Relaxed structures: I4/mcm W5Si3(100) on Im-3m Ta(110)

2 cells of W5Si3(100) on 12 of Ta(110), with [010] along [1-10]; the film is strained by +0.3% and −2.9% in the plane and +1.1% along its normal. The learned potential PET-MAD placed the film on the substrate, for up to three pairs of terminations. DFT then relaxed up to 6 Å on each side of the interface, with the rest of the substrate held and the rest of the film rigid, and the same atoms of each slab alone.

The interface (36 Si, 60 Ta and 60 W atoms), relaxed in r2SCAN+rVV10:
156
Lattice="-7.6072 5.3791 0 -5.7054 -8.0687 0 0 0 38.4" pbc="T T F"
Ta -6.656 -5.382 6.522
Ta -10.459 -2.692 6.522
Ta -7.607 -2.692 6.522
Ta -4.754 -2.692 6.522
Ta -11.41 -0.003 6.522
Ta -8.557 -0.003 6.522
Ta -5.705 -0.003 6.522
Ta -2.852 -0.003 6.522
Ta -9.508 2.687 6.522
Ta -6.656 2.687 6.522
Ta -3.803 2.687 6.522
Ta -7.607 5.377 6.522
Ta -4.754 -6.725 8.727
Ta -8.558 -4.035 8.727
Ta -5.705 -4.035 8.727
Ta -2.852 -4.035 8.727
Ta -9.509 -1.346 8.727
Ta -6.656 -1.346 8.727
Ta -3.803 -1.346 8.727
Ta -0.951 -1.346 8.727
Ta -7.607 1.344 8.727
Ta -4.754 1.344 8.727
Ta -1.902 1.344 8.727
Ta -5.705 4.034 8.727
Ta -6.656 -5.379 11.092
Ta -3.804 -5.379 11.092
Ta -10.46 -2.69 11.092
Ta -7.607 -2.69 11.092
Ta -4.755 -2.69 11.092
Ta -1.902 -2.69 11.092
Ta -8.558 0 11.092
Ta -5.705 0 11.092
Ta -2.853 0 11.092
Ta 0 0 11.092
Ta -6.656 2.69 11.092
Ta -3.804 2.69 11.092
Ta -12.258 -1.245 13.213
Ta -1.974 1.355 13.229
Ta -8.635 3.895 13.209
Ta -5.724 -3.978 13.326
Ta -3.869 -1.352 13.357
Ta -10.418 1.307 13.417
Ta -5.593 3.946 13.429
Ta -8.572 -3.955 13.522
Ta -4.831 1.324 13.539
Ta -9.425 -1.35 13.598
Ta -6.687 -1.327 13.628
Ta -7.569 1.276 13.609
Ta -7.388 5.191 15.044
Ta -6.754 -5.535 15.351
Ta -2.736 0.138 15.441
Ta -4.738 -2.779 15.643
Ta -11.459 -0.216 15.643
Ta -9.367 2.785 15.637
Ta -9.506 -5.336 15.915
Ta -10.451 -2.794 16.072
Ta -6.556 2.681 16.128
Ta -7.54 -2.728 16.155
Ta -5.641 -0.1 16.169
Ta -8.543 0.019 16.213
W -0.436 0.122 17.421
W -5.752 -4.958 17.567
W -3.218 -3.883 17.612
W -3.093 -1.154 17.582
Si -5.449 -2.355 18.146
Si -2.417 1.577 18.061
Si -11.36 -1.177 18.168
Si -8.492 2.862 18.16
Si -6.991 0.272 18.362
W -6.488 4.43 19.186
W -7.37 -3.963 19.253
W -4.654 -0.019 19.268
W -9.28 0.444 19.34
Si -9.792 -3.82 19.616
Si -8.36 -1.766 19.704
Si -5.533 2.209 19.704
W -5.979 -6.503 19.895
W -1.718 -0.448 19.899
W -4.561 -4.477 19.982
W -3.142 -2.464 19.992
W -10.797 -1.619 20.643
W -3.087 2.034 20.591
W -5.976 -1.946 20.675
W -7.908 2.42 20.656
Si -7.327 5.016 21.526
Si -6.583 -4.596 21.553
Si -3.711 -0.507 21.555
Si -10.169 0.984 21.594
W -8.574 -3.194 22.016
W -8.151 -0.422 22.013
W -5.728 0.878 22.01
W -5.327 3.639 22.01
W -4.705 -5.914 22.609
W -4.441 -3.058 22.608
W -1.844 -1.859 22.593
W -1.58 0.976 22.589
Si -10.36 -1.904 23.131
Si -6.379 -1.683 23.147
Si -7.517 2.129 23.139
Si -3.536 2.346 23.11
W -6.983 -4.281 24.002
W -4.13 -0.247 24.002
W -9.759 0.698 24
W -6.906 4.732 24
Si -5.996 -6.5 24.752
Si -4.568 -4.484 24.752
W -9.799 -3.813 24.752
Si -3.144 -2.466 24.752
W -8.376 -1.795 24.75
Si -1.715 -0.45 24.752
W -6.946 0.221 24.752
W -5.524 2.239 24.75
W -5.56 -2.268 25.499
W -11.185 -1.318 25.502
W -2.708 1.766 25.499
W -8.333 2.717 25.502
Si -7.805 -3.705 26.37
Si -8.944 0.117 26.369
Si -4.952 0.329 26.37
Si -6.091 4.151 26.369
W -5.854 -5.084 26.892
W -3.282 -3.877 26.89
W -3.002 -1.05 26.892
W -0.429 0.157 26.89
W -9.602 -2.437 27.511
W -7.145 -1.148 27.512
W -6.749 1.598 27.511
W -4.293 2.886 27.512
Si -5.158 -2.558 27.916
Si -11.592 -1.033 27.915
Si -2.305 1.476 27.916
Si -8.74 3.002 27.915
W -7.408 -3.987 28.84
W -4.556 0.048 28.84
W -9.334 0.402 28.838
W -6.481 4.436 28.838
W -5.996 -6.5 29.523
W -4.567 -4.483 29.523
W -3.144 -2.465 29.523
W -1.714 -0.449 29.523
Si -9.798 -3.812 29.911
Si -8.372 -1.796 29.909
Si -6.946 0.222 29.911
Si -5.52 2.239 29.909
W -5.896 -2.033 30.242
W -10.847 -1.556 30.236
W -3.043 2.002 30.242
W -7.994 2.478 30.236
Si -6.746 -4.456 31.265
Si -3.894 -0.421 31.265
Si -9.995 0.864 31.259
Si -7.143 4.898 31.259
W -4.779 -5.834 31.934
W -4.341 -3.118 31.935
W -1.926 -1.8 31.934
W -1.488 0.916 31.935

The strained slab of I4/mcm W5Si3(100) alone (36 Si and 60 W atoms), relaxed in r2SCAN+rVV10:
96
Lattice="-7.6072 5.3791 0 -5.7054 -8.0687 0 0 0 28" pbc="T T F"
W -5.88 -5.13 6.823
W -3.334 -3.905 6.822
W -3.027 -1.095 6.823
W -0.481 0.129 6.822
Si -5.327 -2.493 7.36
Si -11.492 -1.161 7.36
Si -2.475 1.541 7.36
Si -8.639 2.874 7.36
W -7.385 -4.065 8.506
W -4.532 -0.03 8.506
W -9.435 0.41 8.505
W -6.582 4.445 8.505
Si -9.836 -3.844 8.861
Si -8.41 -1.827 8.86
Si -6.983 0.19 8.861
Si -5.557 2.207 8.86
W -6.033 -6.534 9.168
W -4.606 -4.516 9.168
W -3.18 -2.499 9.168
W -1.754 -0.482 9.168
W -5.994 -2.022 9.875
W -10.825 -1.632 9.875
W -3.141 2.012 9.875
W -7.973 2.402 9.875
Si -6.607 -4.615 10.809
Si -3.754 -0.581 10.809
Si -10.213 0.96 10.808
Si -7.361 4.994 10.808
W -8.605 -3.201 11.249
W -8.214 -0.454 11.248
W -5.753 0.833 11.249
W -5.361 3.581 11.248
W -4.737 -5.938 11.834
W -4.476 -3.096 11.834
W -1.884 -1.903 11.834
W -1.623 0.939 11.834
Si -10.398 -1.94 12.375
Si -6.425 -1.718 12.375
Si -7.545 2.095 12.375
Si -3.572 2.316 12.375
W -7.02 -4.316 13.249
W -4.168 -0.282 13.249
W -9.796 0.664 13.248
W -6.943 4.698 13.248
Si -6.034 -6.535 13.999
Si -4.605 -4.519 13.999
W -9.836 -3.848 13.999
Si -3.181 -2.501 13.999
W -8.414 -1.83 13.997
Si -1.753 -0.484 13.999
W -6.984 0.187 13.999
W -5.561 2.204 13.997
W -5.598 -2.303 14.746
W -11.223 -1.352 14.749
W -2.745 1.731 14.746
W -8.37 2.682 14.749
Si -7.842 -3.74 15.617
Si -8.982 0.082 15.616
Si -4.989 0.294 15.617
Si -6.129 4.117 15.616
W -5.892 -5.118 16.14
W -3.319 -3.912 16.137
W -3.039 -1.084 16.14
W -0.467 0.122 16.137
W -9.639 -2.471 16.759
W -7.183 -1.182 16.759
W -6.787 1.563 16.759
W -4.33 2.852 16.759
Si -5.195 -2.593 17.163
Si -11.63 -1.067 17.162
Si -2.342 1.442 17.163
Si -8.777 2.967 17.162
W -7.446 -4.021 18.087
W -4.593 0.013 18.087
W -9.371 0.367 18.085
W -6.518 4.401 18.085
W -6.034 -6.534 18.77
W -4.604 -4.518 18.77
W -3.181 -2.5 18.77
W -1.752 -0.484 18.77
Si -9.836 -3.847 19.158
Si -8.41 -1.83 19.156
Si -6.983 0.188 19.158
Si -5.557 2.204 19.156
W -5.933 -2.067 19.489
W -10.884 -1.591 19.483
W -3.081 1.967 19.489
W -8.031 2.444 19.483
Si -6.784 -4.49 20.512
Si -3.931 -0.456 20.512
Si -10.033 0.829 20.506
Si -7.18 4.864 20.506
W -4.816 -5.869 21.181
W -4.378 -3.153 21.182
W -1.964 -1.835 21.181
W -1.525 0.881 21.182
